Relaxed structures: C2/c CaGa4O7(110) on Fd-3m C(100)

1 cell of CaGa4O7(110) on 7 of C(100), with [001] along [01-3]; the film is strained by +4.2% and −3.0% in the plane and −0.4% along its normal. The learned potential PET-MAD placed the film on the substrate, for up to three pairs of terminations. DFT then relaxed up to 6 Å on each side of the interface, with the rest of the substrate held and the rest of the film rigid, and the same atoms of each slab alone.

The strained slab of C2/c CaGa4O7(110) alone (6 Ca, 24 Ga and 42 O atoms), relaxed in r2SCAN+rVV10:
72
Lattice="2.5165 5.0329 0 -7.5494 2.5165 0 0 0 34.56" pbc="T T F"
O -1.223 0.974 6.564
O -4.412 3.522 7.323
Ga 0.207 4.834 7.269
O 0.694 3.15 7.529
Ca -4.549 5.614 7.76
Ga -0.434 1.785 8.009
O -1.245 5.528 8.098
Ga -3.713 2.419 8.483
O -1.856 2.698 8.909
O -7.329 2.817 8.88
Ga -1.833 4.464 9.556
O -3.523 5.106 9.726
O -4.465 2.372 10.174
Ga -6.214 2.898 10.314
O -6.147 4.712 10.86
O -0.716 4.561 10.963
Ga -4.384 5.101 11.336
Ga 0.046 3.119 11.794
O -4.307 6.927 11.783
Ca -3.33 1.673 12.046
O -1.054 1.745 12.29
O -3.752 3.963 12.585
Ga -0.429 0.167 13.044
O 0.825 3.897 13.27
O -1.713 5.79 13.928
Ga -2.979 4.489 14.153
O 0.343 0.691 14.612
O -2.354 2.911 14.908
Ca -0.079 2.981 15.152
Ga -3.446 1.523 15.414
O -4.129 5.298 15.412
Ga -4.078 7.123 15.896
O -0.169 5.112 16.249
O -4.811 2.451 16.341
Ga -4.706 4.262 16.861
O 1.105 2.307 17.031
O -4.901 7.149 17.532
Ga 0.909 5.193 17.701
O -1.504 1.972 18.222
O -3.628 4.341 18.314
Ga 0.28 2.333 18.667
Ga -2.868 2.9 19.15
O 0.332 4.158 19.151
Ca -3.721 6.474 19.411
O -3.961 1.513 19.655
O -6.659 3.731 19.95
Ga -0.819 4.968 20.409
O -2.083 3.665 20.635
O -4.62 5.558 21.293
Ga -5.886 4.257 21.519
O -0.048 5.492 21.977
O -5.261 2.679 22.274
Ca -2.986 2.749 22.517
O 0.513 2.55 22.777
Ga -3.837 6.324 22.779
Ga 0.592 4.369 23.232
O -3.079 4.886 23.607
O 2.358 4.752 23.695
Ga -0.088 1.533 24.247
O -1.837 2.057 24.391
O -0.27 4.364 24.841
Ga -1.965 4.992 25.015
O -4.449 1.729 25.65
O -6.528 4.117 25.683
Ga -2.594 1.998 26.085
O -2.535 3.926 26.477
Ga -5.872 2.638 26.558
Ca 0.756 3.836 26.805
O -4.478 6.298 27.029
O -1.888 0.906 27.253
Ga -3.978 4.621 27.326
O -5.089 3.453 28.003
